Relaxed point defects in Na2CuO2 (Immm)

Each is one defect in a periodic cell, named by the atoms that it adds and removes. Nearby atoms may have rearranged, and its site needn't be the most stable one. Unless it was free, the lattice is the bulk crystal's, which may come from another functional.

One O vacancy (Cu16Na32O31, net moment 2 μB), relaxed in r2SCAN:
79
Lattice="5.8807 -8.9556 0 -5.8852 -8.9585 0 8.8278 13.4378 -9.8107" pbc="T T T"
Cu 8.835 0.005 -9.799
Cu 11.756 0 -9.799
Cu 8.835 8.957 -9.809
Cu 11.759 8.963 -9.809
Cu 8.814 -4.471 -9.658
Cu 11.776 4.476 -9.658
O 4.412 0.001 -8.511
O 7.356 0.004 -8.509
O 10.295 0.003 -8.493
O 4.371 4.488 -8.48
O 7.355 4.48 -8.532
O 10.338 4.473 -8.48
O 7.353 8.956 -8.509
Na 4.41 -2.24 -8.002
Na 7.362 -2.216 -8
Na 1.463 2.218 -8
Na 4.414 2.242 -8.002
Na 7.363 2.24 -7.988
Na 10.29 2.237 -7.976
Na 4.419 6.724 -7.976
Na 7.347 6.721 -7.988
Na 2.942 0.004 -6.753
Na 5.882 -0.002 -6.753
Na 5.911 4.481 -6.774
Na 8.799 4.48 -6.774
Na 8.821 0.007 -6.72
Na 5.889 8.954 -6.72
Na 5.756 -4.476 -6.59
Na 3.068 4.478 -6.59
O 5.887 -6.701 -6.205
O 5.9 -2.251 -6.229
O 8.818 -2.253 -6.205
O 2.939 -2.243 -6.224
O 5.886 2.245 -6.224
O 2.925 2.253 -6.229
O 8.831 2.254 -6.187
O 5.879 6.706 -6.187
Cu 4.403 -11.18 -4.888
Cu 4.416 -6.732 -4.888
Cu 7.341 -6.709 -4.904
Cu 4.401 -2.262 -4.93
Cu 1.475 -2.24 -4.904
Cu 7.365 -2.244 -4.904
Cu 7.35 2.242 -4.904
Cu 4.423 2.264 -4.93
O 2.946 -11.165 -3.588
O 2.948 -6.755 -3.591
O -0.008 -6.686 -3.63
O 5.874 -6.747 -3.588
O 2.947 -2.271 -3.63
O 5.875 -2.282 -3.645
O -0.009 -2.202 -3.591
O 2.949 2.284 -3.645
Na -0.027 -8.963 -3.127
Na -0.004 -4.451 -3.059
Na 2.943 -4.505 -3.059
Na 2.966 0.007 -3.127
Na 2.94 -13.41 -3.037
Na 5.88 -4.502 -3.037
Na 2.932 -8.956 -2.936
Na 0.007 0 -2.936
Na -1.472 -6.727 -1.853
Na 4.411 -2.23 -1.853
Na 1.435 -11.178 -1.833
Na 1.44 -6.737 -1.835
Na 4.408 -6.721 -1.766
Na -1.468 -2.235 -1.766
Na 1.499 -2.219 -1.835
Na 1.504 2.222 -1.833
O 1.35 -8.959 -1.37
O 1.589 0.002 -1.37
O 1.467 -13.435 -1.287
O -1.473 -8.957 -1.328
O -1.472 -4.485 -1.283
O 1.47 -4.478 -1.3
O 4.411 -4.471 -1.283
O 4.41 -8.956 -1.01
Cu -2.94 -8.955 -0.034
Cu -0.006 -8.96 -0.034
